Relaxed structures: amorphous SiO2/HfO2 with an oxide layer of 50% Ac and 50% Ga

Each slab has the added oxide between SiO2 below and HfO2 above. Learned potentials melted, quenched and relaxed it. DFT then relaxed only its middle, for up to 12 steps.

A slab (Ac4Ga4Hf24O108Si24), relaxed in r2SCAN:
164
Lattice="10.5 0 0 0 10.5 0 0 0 29" pbc="T T F"
O 1.267 0.123 5.184
O 0.49 7.967 5.289
O 6.557 0.323 5.379
O 2.345 2.781 5.356
O 9.202 10.196 5.425
O 3.813 0.568 5.497
O 9.549 5.747 5.677
Si 2.338 1.19 5.814
O 1.743 5.409 5.842
O 5.148 8.707 5.785
Si 0.176 9.542 5.757
O 7.135 4.186 6.003
Si 5.132 10.328 6.042
O 4.388 4.452 6.07
Si 0.481 6.482 6.075
O 7.004 6.656 6.098
Si 2.765 4.144 6.212
Si 7.849 10.387 6.31
Si 8.097 5.47 6.378
Si 6.256 7.944 6.717
Si 5.749 4.013 6.893
O 7.51 8.94 6.981
O 1.971 1.234 7.398
O 5.652 2.505 7.447
O 0.181 9.492 7.371
O 7.8 0.941 7.571
O 0.517 6.892 7.649
O 5.297 0.058 7.668
O 2.685 3.723 7.782
O 8.501 5.274 7.954
O 5.387 7.601 8.047
Si 6.307 1.23 8.219
O 5.978 4.854 8.284
Si 0.326 8.301 8.439
Si 2.272 2.344 8.527
Si 7.333 5.106 9.091
O 1.775 8.283 9.265
O 0.964 3.031 9.369
O 9.647 8.512 9.488
Si 5.76 7.549 9.636
O 2.842 1.366 9.725
O 6.38 1.508 9.801
O 6.913 6.424 9.928
O 7.65 3.817 9.964
O 4.269 7.32 10.202
O 6.381 8.837 10.413
Si 2.86 8.04 10.464
Si 0.944 3.941 10.714
O 0.349 5.481 10.653
O 0.634 10.403 10.719
Si 2.206 0.398 10.897
Si 6.952 2.635 10.854
Si 9.994 9.245 10.908
O 3.111 9.543 11.059
O 2.395 3.971 11.407
O 8.614 9.801 11.485
O 2.264 7.06 11.603
O 8.229 2.069 11.675
Si 0.738 6.59 11.807
Si 7.267 8.922 11.786
O 5.838 3.16 11.867
O 10.447 8.007 11.856
O 0.111 3.18 11.962
O 2.321 1.12 12.329
O 7.69 7.504 12.393
Si 9.073 3.121 12.577
O 8.406 4.563 12.563
O 6.463 9.739 12.931
Hf 2.263 3.075 13.197
Ga 7.514 5.947 13.248
O 0.498 5.926 13.253
Ga 5.504 3.614 13.597
O 5.727 5.493 13.786
O 4.013 2.537 13.884
O 9.153 2.512 14.063
O 2.59 4.735 14.371
Ac 3.012 0.069 14.479
Si 6.76 9.724 14.547
O 1.349 2.006 14.701
Si 1.344 5.738 14.664
O 0.68 9.926 14.814
O 8.314 10.062 14.944
Hf 10.055 1.027 15.043
O 7.999 6.156 15.036
O 5.688 0.318 15.058
O 6.235 8.292 15.133
O 1.683 7.203 15.225
O 6.26 3.359 15.291
O 0.355 4.912 15.64
Ac 9.879 7.916 15.558
Hf 5.919 6.429 15.663
Ga 5.694 1.814 16.078
O 3.937 1.535 16.628
Ac 8.675 4.192 16.55
O 4.159 6.337 16.605
O 9.439 1.549 16.817
Ac 2.821 3.938 16.896
O 6.703 5.762 17.422
O 6.811 1.799 17.575
O 9.428 6.357 17.639
O 9.584 9.149 17.748
O 4.29 9.25 17.729
O 1.804 9.27 17.677
O 1.691 1.967 17.795
O 1.776 5.909 17.877
Hf 3.043 7.523 17.933
O 7.135 9.114 17.923
Hf 8.353 0.323 18.09
Hf 3.054 0.405 18.15
Ga 8.468 7.656 18.56
O 4.715 3.869 18.695
O 9.91 3.923 18.755
Hf 5.828 5.564 19.22
O 4.599 7.245 19.237
Hf 5.865 2.295 19.346
Hf 0.524 2.358 19.339
Hf 0.376 5.726 19.256
Hf 5.66 9.147 19.252
Hf 0.51 9.233 19.332
O 4.616 0.643 19.386
O 9.84 0.597 19.399
O 1.926 7.639 19.733
O 1.876 0.388 19.821
O 7.141 0.499 19.772
O 1.725 3.986 19.806
O 7.054 3.957 19.785
O 7.073 7.36 19.762
O 9.886 7.549 19.802
O 0.689 2.224 21.423
O 5.935 2.23 21.428
O 0.68 5.728 21.427
O 5.932 5.724 21.413
O 0.682 9.218 21.428
O 5.935 9.219 21.421
O 3.213 2.222 21.622
O 8.461 2.226 21.616
O 3.206 5.724 21.615
O 8.46 5.726 21.625
O 3.21 9.222 21.616
O 8.461 9.227 21.629
Hf 2.098 0.472 21.908
Hf 7.348 0.476 21.912
Hf 2.096 3.973 21.906
Hf 7.345 3.977 21.907
Hf 2.092 7.473 21.91
Hf 7.347 7.475 21.907
Hf 4.681 2.223 23.011
Hf 9.932 2.226 23.005
Hf 4.683 5.723 22.998
Hf 9.93 5.725 23.014
Hf 4.681 9.22 23.004
Hf 9.933 9.225 23.015
O 0.726 0.475 23.378
O 3.535 0.471 23.435
O 5.974 0.473 23.379
O 8.786 0.482 23.44
O 0.725 3.977 23.378
O 3.534 3.975 23.432
O 5.975 3.98 23.379
O 8.784 3.974 23.435
O 0.725 7.476 23.388
O 3.534 7.473 23.431
O 5.974 7.47 23.374
O 8.783 7.476 23.441

A slab (Ac4Ga4Hf24O108Si24), relaxed in r2SCAN:
164
Lattice="10.5 0 0 0 10.5 0 0 0 29" pbc="T T F"
O 7.506 3.908 5.001
O 5.923 6.235 5.191
O 10.264 2.8 5.279
Si 8.931 3.667 5.787
O 4.933 3.802 5.834
Si 6.281 4.722 5.762
O 3.517 6.931 5.82
O 5.306 8.948 5.833
O 1.143 0.468 5.909
O 2.437 2.69 5.915
O 4.754 1.205 6.127
O 9.44 5.187 6.097
Si 5.055 7.336 6.056
Si 0.943 2.064 6.194
O 1.452 8.335 6.315
Si 3.985 2.627 6.463
O 1.377 5.684 6.64
Si 2.263 7.018 6.823
Si 4.836 10.209 6.791
Si 1.723 9.815 6.894
O 8.547 2.899 7.17
O 3.308 9.922 7.219
O 6.855 5.044 7.252
Si 10.419 5.594 7.318
O 5.298 7.05 7.644
O 0.447 2.175 7.764
O 3.798 2.827 8.068
O 10.167 6.987 8.095
O 5.816 10.239 8.097
Si 6.586 6.3 8.236
Si 9.658 3 8.349
O 7.691 7.498 8.301
O 1.031 9.946 8.315
O 2.628 7.058 8.403
O 10.247 4.505 8.501
Si 9.087 7.566 9.145
Si 5.747 0.425 9.571
Si 3.631 2.501 9.613
O 9.592 9.033 9.65
O 6.606 1.787 9.669
O 9.175 2.339 9.708
O 6.306 5.708 9.723
Si 0.636 9.558 9.807
O 4.215 0.997 9.909
Si 2.435 7.065 9.992
O 2.104 2.556 10.142
O 4.557 3.672 10.366
O 1.576 8.395 10.427
O 9.055 6.622 10.462
Ga 4.818 5.613 10.727
O 3.915 7.178 10.675
O 6.292 9.897 10.696
O 0.848 0.305 10.816
O 1.777 5.853 10.805
Ga 6.11 2.798 11.065
Si 1.33 1.758 11.33
Si 8.959 2.104 11.287
O 8.422 0.641 11.694
O 7.8 3.213 11.804
O 10.452 2.435 11.882
Si 8.7 6.983 11.999
O 8.095 8.476 12.015
Si 7.341 9.911 11.959
O 2.423 1.774 12.544
O 5.203 2.192 12.516
O 4.487 5.25 12.54
O 7.668 5.907 12.629
Ac 2.112 6.623 13.029
O 10.037 6.903 12.962
Si 3.83 2.036 13.285
O 6.599 10.1 13.361
Ga 7.89 4.316 13.461
O 2.837 8.786 13.576
Si 4.751 4.673 14.008
O 9.025 3.174 14.248
O 3.703 3.4 14.273
O 3.976 0.823 14.364
O 6.273 4.252 14.405
Si 3.084 9.896 14.667
Ga 9.7 6.804 14.813
O 4.547 5.877 15.088
O 1.686 0.058 15.196
O 9.174 0.533 15.191
O 0.622 5.676 15.247
Si 9.125 2.12 15.448
O 8.304 5.707 15.359
O 9.609 8.499 15.351
Ac 6.522 10.323 15.581
O 4.049 9.437 15.888
Hf 6.419 5.936 15.972
O 7.72 2.168 16.337
O 0.003 2.502 16.251
Hf 0.084 9.925 16.25
O 6.637 7.793 16.624
Ac 2.91 2.029 16.816
Hf 0.092 4.493 16.773
O 1.016 8.294 17.133
O 6.114 4.845 17.605
O 5.302 1.999 17.737
O 1.768 4.008 17.701
O 1.592 0.197 17.819
O 8.848 4.029 17.919
Hf 7.033 2.988 18.02
Ac 3.466 8.311 17.992
O 9.082 9.671 18.01
O 5.659 9.855 18.141
O 0.032 5.911 18.232
O 3.654 5.949 18.359
Hf 7.087 8.382 18.599
Hf 0.024 7.936 18.748
O 8.598 7.124 19.19
O 3.382 1.675 19.332
O 7.289 1.57 19.432
Hf 1.977 5.272 19.426
O 5.7 7.278 19.371
Hf 5.228 5.389 19.511
Hf 5.17 0.665 19.55
Hf 9.007 5.168 19.584
O 1.69 7.258 19.57
Hf 8.967 0.406 19.721
O 0.007 1.603 19.688
Hf 1.736 0.631 19.755
O 7.092 4.336 19.971
O 0.157 9.502 20.144
O 3.643 9.753 20.064
O 3.65 4.312 20.202
O 0.211 4.37 20.202
O 7.3 9.57 20.194
O 1.911 0.262 21.794
O 5.412 0.266 21.794
O 8.912 0.261 21.795
O 1.91 5.509 21.778
O 5.408 5.513 21.777
O 8.914 5.51 21.781
O 1.911 2.98 21.979
O 5.413 2.984 21.981
O 8.915 2.98 21.977
O 1.91 8.235 21.985
O 5.412 8.238 21.989
O 8.91 8.234 21.985
Hf 0.163 4.096 22.26
Hf 3.661 4.096 22.259
Hf 7.165 4.096 22.258
Hf 0.161 9.348 22.277
Hf 3.661 9.348 22.276
Hf 7.162 9.35 22.279
Hf 1.912 1.512 23.376
Hf 5.413 1.514 23.376
Hf 8.914 1.514 23.376
Hf 1.91 6.755 23.367
Hf 5.41 6.756 23.367
Hf 8.911 6.758 23.368
O 0.164 5.46 23.737
O 3.66 5.459 23.735
O 7.159 5.462 23.731
O 0.165 0.215 23.753
O 3.662 0.214 23.752
O 7.162 0.216 23.753
O 0.162 2.659 23.795
O 3.661 2.657 23.792
O 7.165 2.659 23.791
O 0.159 7.902 23.798
O 3.659 7.9 23.797
O 7.162 7.902 23.8

A slab (Ac4Ga4Hf24O108Si24), relaxed in r2SCAN:
164
Lattice="10.5 0 0 0 10.5 0 0 0 29" pbc="T T F"
O 0.204 5.249 5.237
O 2.096 7.242 5.371
O 9.776 2.42 5.492
O 7.091 1.838 5.638
O 10 7.893 5.593
O 7.37 8.236 5.576
O 4.869 7.239 5.707
O 8.949 10.359 5.701
Si 0.604 6.722 5.858
Si 8.625 1.405 6.124
Si 10.411 3.842 6.074
O 4.255 3.054 6.242
Si 3.409 7.758 6.215
Si 8.78 8.806 6.174
O 3.461 9.398 6.24
Si 6.324 7.329 6.428
Si 5.748 2.313 6.525
O 7.015 5.874 6.617
O 1.421 3.504 6.657
O 5.224 0.851 7.046
O 9.135 4.276 6.987
O 2.651 1.291 7.233
Si 2.862 2.906 7.164
Si 3.783 0.12 7.271
O 6.499 3.457 7.397
Si 7.624 4.631 7.441
O 0.657 6.54 7.475
O 3.221 7.095 7.693
O 8.755 1.414 7.767
O 8.639 8.682 7.823
O 6.136 8.044 7.892
Si 1.826 6.92 8.517
O 3.176 3.6 8.622
O 3.758 9.966 8.732
Si 7.291 8.768 8.782
O 7.843 4.937 9.005
O 7.026 10.352 9.03
Si 8.116 1.074 9.216
O 1.354 8.241 9.264
O 2.021 5.736 9.634
O 7.343 2.393 9.831
Si 2.46 4.222 9.901
O 9.319 0.614 10.126
O 7.675 7.973 10.134
O 1.198 3.235 10.216
Si 7.795 3.897 10.255
Si 3.958 10.395 10.283
O 3.962 1.492 10.441
Ac 0.299 9.524 10.822
O 9.265 3.796 10.886
O 3.569 4.055 11.079
O 2.735 9.749 11.266
O 5.047 9.665 11.31
Si 0.123 3.155 11.417
O 6.899 4.535 11.446
O 9.581 6.769 11.629
Si 8.228 7.708 11.639
Si 3.828 2.568 11.685
O 10.498 1.783 12.249
O 8.721 9.091 12.275
Si 3.865 9.154 12.372
O 5.172 2.485 12.545
O 7.096 6.955 12.514
O 2.592 2.199 12.61
O 0.63 4.205 12.616
O 3.838 7.601 12.694
Si 6.884 5.375 12.819
Ga 10.166 5.717 12.993
O 5.558 5.205 13.675
O 3.573 9.988 13.742
O 7.327 2.722 13.831
O 8.33 5.022 13.755
Ac 8.738 0.377 13.878
O 6.217 0.506 14.012
Si 5.811 2.079 13.958
Hf 1.211 2.437 13.984
O 0.922 0.152 14.127
Ga 4.528 6.689 14.111
O 0.313 6.416 14.506
O 9.776 2.83 14.653
Si 8.364 3.589 14.732
Si 2.389 10.461 14.793
O 2.607 1.515 15.233
O 5.016 2.496 15.3
O 1.996 3.881 15.293
O 5.649 7.569 15.271
O 3.383 6.256 15.569
Ga 1.601 5.672 15.658
O 8.973 9.224 15.662
O 2.744 9.613 16.124
O 7.87 3.857 16.199
Ac 5.516 10.249 16.179
O 7.974 1.039 16.41
Ac 8.908 6.934 16.402
Hf 3.423 3.054 16.565
Hf 5.128 6.53 16.972
O 0.418 5.74 17.063
Hf 9.334 10.32 17.33
O 4.68 4.451 17.494
O 0.526 0.987 17.561
O 6.948 5.9 17.566
O 5.8 8.393 17.639
O 0.618 8.75 17.7
O 3.29 1.437 17.753
O 5.892 1.545 17.939
Hf 7.662 2.543 17.873
Hf 2.016 10.222 17.96
O 2.259 4.308 18.14
O 9.064 4.002 18.563
O 8.7 8.928 18.555
O 4.06 6.777 18.727
O 8.816 1.252 18.885
Hf 0.373 4.903 18.937
O 9.288 6.447 19.119
O 3.636 9.838 19.17
Hf 3.783 4.747 19.309
Hf 4.671 1.196 19.44
Hf 7.608 5.296 19.362
Hf 10.319 8.189 19.467
Hf 5.149 8.427 19.5
Ga 10.481 1.499 19.613
O 6.728 3.491 19.642
O 3.922 2.954 19.921
O 0.816 3.097 19.922
O 1.168 6.609 19.903
O 0.852 10.234 19.871
O 6.407 6.792 20.02
O 6.077 10.185 19.975
O 5.021 1.43 21.566
O 10.273 1.431 21.565
O 5.021 4.931 21.567
O 10.272 4.93 21.562
O 5.022 8.43 21.564
O 10.271 8.436 21.564
O 2.301 1.435 21.759
O 7.551 1.428 21.764
O 2.3 4.934 21.761
O 7.548 4.927 21.761
O 2.299 8.436 21.756
O 7.55 8.432 21.762
Hf 1.186 3.184 22.047
Hf 1.186 6.685 22.044
Hf 6.436 6.679 22.049
Hf 1.183 10.185 22.045
Hf 6.435 3.178 22.05
Hf 6.435 10.18 22.05
Hf 9.023 4.929 23.148
Hf 3.769 8.433 23.147
Hf 3.769 1.431 23.151
Hf 9.023 1.429 23.152
Hf 3.772 4.932 23.152
Hf 9.022 8.432 23.15
O 5.066 3.18 23.524
O 10.317 3.183 23.52
O 5.068 6.684 23.523
O 10.318 6.684 23.517
O 5.06 10.18 23.518
O 10.313 10.185 23.52
O 2.624 3.184 23.576
O 7.876 3.18 23.578
O 2.626 6.685 23.571
O 7.878 6.679 23.573
O 2.619 10.184 23.575
O 7.871 10.181 23.583

A slab (Ac4Ga4Hf24O108Si24), relaxed in r2SCAN:
164
Lattice="10.5 0 0 0 10.5 0 0 0 29" pbc="T T F"
O 7.592 0.254 5.217
O 5.003 0.852 5.207
O 8.409 8.034 5.222
O 10.147 10.115 5.443
O 2.281 0.068 5.493
O 7.334 5.437 5.594
O 4.732 4.597 5.657
Si 8.635 9.6 5.744
O 6.743 2.852 5.762
Si 6.46 1.243 5.877
O 2.041 4.934 5.93
Si 3.574 0.929 6.005
O 3.147 2.494 5.96
O 9.927 5.965 6.027
Si 8.407 6.592 6.052
Si 6.264 4.363 6.212
Si 3.355 4.049 6.345
Si 0.918 10.482 6.391
Si 0.693 5.272 6.798
O 0.814 1.424 7.114
O 8.428 9.501 7.353
O 3.861 0.274 7.481
O 6.341 0.931 7.469
O 0.218 3.897 7.463
O 7.872 6.981 7.544
O 0.94 9.397 7.595
O 5.873 8.886 7.66
O 6.105 4.55 7.844
O 3.555 4.084 7.971
O 1.153 6.205 8.026
Si 7.405 8.448 8.049
Si 5.293 10.36 8.122
Si 0.314 2.493 8.204
Si 0.866 7.884 8.466
O 9.287 2.164 8.597
Si 4.897 4.13 8.884
O 9.872 7.803 9.165
O 5.08 2.635 9.437
O 1.229 2.602 9.539
O 7.459 8.807 9.62
O 5.198 0.036 9.712
O 1.905 7.784 9.734
Si 8.815 1.915 10.15
O 5.299 5.153 10.106
O 7.289 1.472 10.158
O 2.003 5.028 10.185
O 8.017 6.05 10.276
Si 5.704 1.464 10.358
Si 9.293 7.044 10.509
Si 1.693 6.5 10.745
Si 1.799 3.521 10.756
O 9.681 0.795 10.909
O 8.901 3.32 11.029
Si 6.516 5.76 11.015
O 0.121 6.457 11.195
O 6.025 7.353 11.233
Si 7.152 8.547 11.163
O 3.195 3.05 11.311
O 8.678 8.108 11.675
O 5.351 1.474 11.906
O 2.595 6.723 12.042
O 0.795 3.518 12.056
O 3.183 9.493 12.103
O 6.517 9.545 12.232
Si 9.687 3.603 12.416
O 6.731 5.133 12.449
Ga 4.848 8.832 12.576
Ga 3.899 2.172 12.689
Ac 10.042 0.072 13.002
O 9.533 4.946 13.28
O 2.389 1.219 13.398
O 9.473 2.397 13.54
Si 3.222 6.4 13.477
Si 2.885 10.19 13.53
O 3.781 4.879 13.57
O 4.483 7.385 13.676
O 4.378 10.042 14.187
O 4.775 2.602 14.274
O 1.662 9.45 14.378
Ac 7.676 6.069 14.467
O 1.961 6.446 14.57
Si 4.525 4.106 14.807
O 8.497 0.177 14.856
Ac 0.764 4.066 15.153
Ac 7.326 2.275 15.339
O 5.957 4.585 15.363
O 6.654 8.333 15.385
O 9.707 7.941 15.684
Ga 5.063 9.232 15.691
Hf 1.497 8.04 15.758
Ga 8.23 9.193 15.818
O 8.921 4.313 15.857
O 3.391 4.156 15.969
O 3.587 8.122 16.223
O 5.384 0.238 16.701
O 0.352 3.117 17.354
O 0.891 8.797 17.478
O 0.108 5.972 17.58
O 7.998 2.582 17.686
O 8.273 9.312 17.669
O 2.797 2.352 17.82
O 2.642 6.03 17.788
O 8.081 6.167 17.79
Hf 9.232 4.255 17.897
Hf 3.797 4.213 17.959
Hf 9.579 7.687 18.009
Hf 4.189 0.907 18.224
Hf 3.961 7.569 18.198
O 3.316 9.574 18.248
O 5.275 2.855 18.321
O 5.126 5.705 18.459
O 5.786 8.09 18.908
O 0.42 0.669 19.121
Hf 1.272 2.44 19.196
Hf 6.843 6.225 19.327
Hf 1.564 9.584 19.337
Hf 7.121 9.609 19.346
Hf 6.949 2.355 19.356
Hf 1.315 5.915 19.37
O 5.725 0.596 19.458
O 0.105 4.243 19.582
O 0.288 7.723 19.616
O 2.757 4.26 19.73
O 7.77 4.309 19.696
O 2.848 7.635 19.844
O 8.162 7.807 19.827
O 8.174 0.783 19.868
O 2.839 0.854 19.886
O 1.662 2.519 21.465
O 6.911 2.523 21.476
O 1.659 6.024 21.469
O 6.907 6.025 21.481
O 1.658 9.515 21.465
O 6.905 9.518 21.477
O 4.191 2.519 21.666
O 9.438 2.521 21.67
O 4.19 6.019 21.663
O 9.436 6.02 21.669
O 4.187 9.516 21.671
O 9.434 9.516 21.674
Hf 3.077 0.767 21.948
Hf 3.076 4.268 21.947
Hf 8.326 0.768 21.959
Hf 8.323 4.269 21.962
Hf 3.073 7.767 21.95
Hf 8.32 7.769 21.964
Hf 0.416 2.517 23.053
Hf 5.661 2.517 23.059
Hf 0.41 6.017 23.055
Hf 5.655 6.018 23.063
Hf 0.414 9.515 23.055
Hf 5.659 9.516 23.063
O 1.709 0.765 23.419
O 6.956 0.77 23.43
O 1.709 4.264 23.422
O 6.955 4.265 23.437
O 1.709 7.77 23.429
O 6.955 7.772 23.442
O 4.514 0.769 23.482
O 9.769 0.768 23.482
O 4.512 4.271 23.479
O 9.768 4.271 23.484
O 4.512 7.765 23.482
O 9.767 7.765 23.486

A slab (Ac4Ga4Hf24O108Si24), relaxed in r2SCAN:
164
Lattice="10.5 0 0 0 10.5 0 0 0 29" pbc="T T F"
O 1.678 7.81 5.05
O 2.26 10.498 5.282
O 1.025 2.388 5.492
O 1.518 5.007 5.547
O 9.948 6.637 5.515
O 4.038 8.484 5.702
O 7.526 5.428 5.821
Si 1.042 6.544 5.831
Si 2.509 8.99 5.808
O 3.497 2.172 6.147
Si 2.102 1.363 6.158
O 5.747 3.474 6.222
O 9.637 4.157 6.24
O 5.216 6.1 6.182
O 5.687 0.768 6.308
Si 0.705 3.779 6.267
Si 9.001 5.64 6.369
Si 6.244 4.941 6.668
Si 4.938 7.596 6.71
Si 4.978 2.168 6.762
O 6.199 8.6 6.982
O 1.365 6.654 7.43
O 2.074 9.091 7.36
Si 6.011 10.142 7.449
O 1.629 1.094 7.706
O 0.963 3.523 7.869
O 8.922 6.267 7.861
O 7.383 0.137 8.117
O 4.189 7.248 8.078
O 9.574 1.588 8.166
O 6.573 4.87 8.275
O 4.911 2.234 8.405
Si 1.471 7.997 8.356
Si 0.591 2.062 8.509
O 4.709 10.22 8.475
O 10.448 8.305 8.783
Si 8.236 1.189 8.985
Si 6.052 3.378 9.018
O 7.438 2.594 9.176
Si 9.677 6.713 9.201
O 0.259 5.554 9.731
Si 3.991 7.624 9.661
O 2.342 7.885 9.726
O 0.718 2.616 10.027
O 2.691 4.427 10.094
Si 4.662 10.446 10.117
O 5.289 3.859 10.325
Si 1.088 4.22 10.319
O 8.691 0.48 10.373
O 8.633 6.983 10.396
O 4.38 6.33 10.469
O 4.693 8.826 10.463
O 5.851 0.831 10.706
O 3.319 0.574 10.814
Si 4.081 4.803 10.826
O 0.951 4.214 11.916
Si 8.19 6.405 11.938
Si 8.712 0.788 12.002
Ac 0.542 8.543 11.985
O 8.774 2.384 12.074
O 6.681 5.78 12.139
O 9.181 5.19 12.169
O 4.257 4.722 12.43
Si 3.065 0.707 12.463
Ga 5.975 1.403 12.479
O 9.812 10.334 12.683
O 2.555 2.247 12.785
O 8.527 7.682 12.842
O 2.116 9.998 12.831
O 7.389 0.312 12.858
O 6.277 3.134 12.991
Si 5.813 4.674 12.996
Si 1.485 3.377 13.202
Ga 9.286 3.704 13.172
O 4.476 0.688 13.329
O 0.218 2.736 13.96
O 2.038 4.62 14.113
O 0.753 7.417 14.153
O 5.777 5.127 14.552
Ac 8.293 9.2 14.72
O 9.394 4.732 14.848
Ga 0.649 5.664 14.953
O 5.976 8.288 15.411
O 2.891 8.562 15.449
Si 1.35 8.252 15.517
O 7.176 0.534 15.793
O 0.409 9.571 15.773
Ac 3.556 3.644 15.927
Hf 5.997 6.449 16.009
Ac 4.486 10.152 16.033
Ga 9.915 3.54 16.186
O 2.264 1.572 16.279
O 0.995 4.464 16.44
O 7.918 6.638 16.549
O 0.944 6.973 16.506
O 4.079 5.971 16.575
O 9.604 1.881 16.794
Hf 0.851 0.605 17.161
O 5.435 3.019 17.416
Hf 7.796 0.832 17.596
O 2.31 9.947 17.915
O 9.29 10.012 17.893
O 9.47 4.487 17.959
O 6.083 5.562 18.141
O 6.08 10.357 18.058
O 2.65 4.434 18.249
Hf 0.852 5.703 18.18
Hf 8.042 6.074 18.458
Hf 4.067 6.053 18.555
O 4.574 7.976 18.731
O 9.908 7.017 18.876
O 7.73 2.324 19.048
O 2.233 6.953 19.049
O 0.725 2.076 19.088
Hf 5.808 3.353 19.273
O 7.502 7.764 19.354
Hf 2.606 8.906 19.534
O 4.163 2.239 19.64
Hf 9.47 3.272 19.625
Hf 9.368 8.868 19.577
Hf 5.993 9.158 19.608
Hf 2.427 3.079 19.707
O 0.678 4.575 20.041
O 7.889 4.687 20.059
O 4.396 4.789 20.105
O 0.721 9.627 20.067
O 7.805 10.124 20.138
O 4.193 9.979 20.181
O 2.494 3.49 21.742
O 5.997 3.49 21.743
O 9.497 3.492 21.745
O 2.496 8.74 21.731
O 5.993 8.742 21.732
O 9.496 8.745 21.73
O 2.495 0.766 21.926
O 5.995 0.767 21.929
O 9.495 0.771 21.927
O 2.496 6.014 21.937
O 5.997 6.015 21.935
O 9.496 6.017 21.925
Hf 0.745 4.9 22.226
Hf 4.246 4.9 22.227
Hf 7.746 4.899 22.227
Hf 0.745 10.152 22.213
Hf 4.244 10.15 22.211
Hf 7.745 10.153 22.212
Hf 2.496 2.232 23.321
Hf 5.995 2.232 23.323
Hf 9.496 2.233 23.325
Hf 2.496 7.488 23.318
Hf 5.997 7.489 23.318
Hf 9.496 7.487 23.312
O 0.745 1.083 23.744
O 4.244 1.084 23.742
O 7.745 1.083 23.746
O 0.747 3.526 23.698
O 4.244 3.526 23.696
O 7.744 3.525 23.699
O 0.741 6.338 23.747
O 7.749 6.339 23.747
O 0.744 8.778 23.684
O 4.244 8.779 23.685
O 7.742 8.778 23.681
O 4.246 6.339 23.75

A slab (Ac4Ga4Hf24O108Si24), relaxed in r2SCAN:
164
Lattice="10.5 0 0 0 10.5 0 0 0 30" pbc="T T F"
O 5.72 2.302 5.549
O 0.426 2.668 5.484
O 3.056 2.138 5.606
O 8.345 2.953 5.637
O 6.562 4.777 6.115
Si 6.883 3.196 6.245
Si 9.728 3.36 6.345
Si 4.426 1.811 6.397
Si 1.737 2.535 6.44
O 4.343 6.039 6.439
O 10.031 4.957 6.47
O 3.531 8.483 6.518
O 1.696 6.511 6.618
O 4.562 0.267 6.774
Si 3.181 6.99 7.019
O 1.871 3.975 7.209
Si 5.746 5.693 7.164
Si 0.891 5.282 7.31
O 1.403 1.349 7.516
Si 4.098 9.515 7.64
O 6.633 6.939 7.652
O 4.299 2.592 7.82
O 6.863 2.815 7.839
O 9.836 2.84 7.899
O 9.449 0.381 8.374
Si 0.095 1.511 8.472
O 5.412 4.876 8.525
O 5.341 8.984 8.529
Si 5.512 3.273 8.639
O 3.284 7.019 8.654
O 7.892 8.933 8.701
O 0.522 5.616 8.848
O 2.936 9.624 8.792
Si 6.588 8.017 8.856
Si 8.426 10.241 9.451
Si 2.81 8.225 9.661
O 7.18 0.692 9.835
O 0.648 1.863 9.951
O 5.59 2.749 10.149
O 1.386 7.681 10.197
Si 0.926 6.109 10.331
O 6.456 7.341 10.298
O 4.731 0.348 10.824
Si 6.016 1.32 10.751
O 9.159 9.872 10.844
O 2.093 5.075 10.86
O 3.696 8.422 10.992
O 10.166 6.163 11.35
Si 0.235 2.072 11.496
O 9.154 2.329 11.575
Si 4.436 9.594 11.806
Si 6.445 7.506 11.908
O 3.248 2.601 12.029
Si 2.389 3.993 12.061
O 0.556 0.59 12.197
O 6.53 1.464 12.299
O 0.902 3.325 12.288
O 5.887 9.002 12.293
Si 9.896 9.933 12.279
O 7.951 7.278 12.417
O 5.304 6.545 12.522
Si 9.562 6.97 12.637
O 10.311 8.457 12.703
O 5.664 4.028 12.86
Ga 8.258 1.753 12.973
O 3.575 10.076 13.095
O 3.172 4.948 13.167
Si 4.778 5.257 13.319
O 8.831 0.024 13.439
Ga 3.027 1.363 13.378
Ga 5.841 2.523 13.768
O 9.754 6.277 14.038
O 7.619 2.646 14.406
O 4.541 1.55 14.506
O 1.688 1.592 14.588
O 5.081 5.535 14.906
O 6.863 8.597 15.181
Ga 8.163 9.893 15.163
Ac 4.905 9.877 15.586
O 7.119 0.704 15.95
O 7.502 4.651 16.119
Si 5.903 4.902 16.145
Ac 8.735 6.931 16.066
O 9.494 9.312 16.215
O 5.496 3.285 16.302
Hf 1.365 1.643 16.448
Hf 7.854 2.498 16.544
O 9.774 1.967 16.615
O 2.86 2.943 16.922
O 2.353 10.49 16.871
Si 4.404 2.63 17.351
O 5.418 5.771 17.382
O 4.822 1.084 17.523
O 10.357 6.1 17.582
Ac 2.261 5.352 18.158
O 7.401 1.663 18.435
Ac 9.48 10.484 18.431
O 4.61 3.53 18.705
O 0.429 3.858 18.802
O 7.749 6.679 18.796
O 0.932 8.96 18.833
O 4.372 9.15 18.75
O 7.362 9.412 18.887
Hf 2.529 10.204 18.889
O 1.242 1.287 18.966
O 7.8 4.186 18.961
Hf 5.863 0.216 19.239
Hf 9.535 5.435 19.277
Hf 6.08 5.485 19.301
O 4.048 6.284 19.561
O 3.798 0.955 19.949
O 1.131 6.215 19.961
O 9.416 1.596 20.35
Hf 0.614 2.733 20.38
Hf 7.799 2.735 20.387
Hf 7.738 8.076 20.418
Hf 4.374 7.991 20.497
Hf 4.33 2.732 20.593
Hf 0.601 7.985 20.56
O 6.14 1.575 20.683
O 9.354 6.852 20.705
O 2.502 3.604 20.841
O 6.125 6.877 20.762
O 5.96 4.115 20.924
O 2.535 9.022 20.869
O 9.461 9.312 20.885
O 9.514 4.065 20.98
O 5.911 9.384 20.953
O 0.742 2.864 22.622
O 4.244 2.865 22.619
O 7.752 2.862 22.622
O 0.742 8.116 22.611
O 4.243 8.117 22.612
O 7.747 8.111 22.614
O 0.742 0.143 22.805
O 4.246 0.143 22.808
O 7.745 0.14 22.803
O 0.74 5.39 22.814
O 4.242 5.389 22.815
O 7.745 5.389 22.814
Hf 2.49 4.275 23.104
Hf 5.993 4.277 23.106
Hf 9.492 4.272 23.109
Hf 2.492 9.528 23.092
Hf 5.994 9.526 23.095
Hf 9.493 9.522 23.091
Hf 0.742 1.607 24.201
Hf 4.245 1.611 24.201
Hf 7.746 1.605 24.201
Hf 0.741 6.864 24.197
Hf 4.24 6.865 24.198
Hf 7.743 6.862 24.2
O 2.493 0.461 24.62
O 5.997 0.461 24.624
O 9.491 0.456 24.622
O 2.494 2.902 24.576
O 5.992 2.903 24.575
O 9.494 2.899 24.584
O 2.49 5.715 24.628
O 5.992 5.717 24.628
O 9.49 5.713 24.631
O 2.489 8.156 24.564
O 5.989 8.157 24.57
O 9.493 8.154 24.57
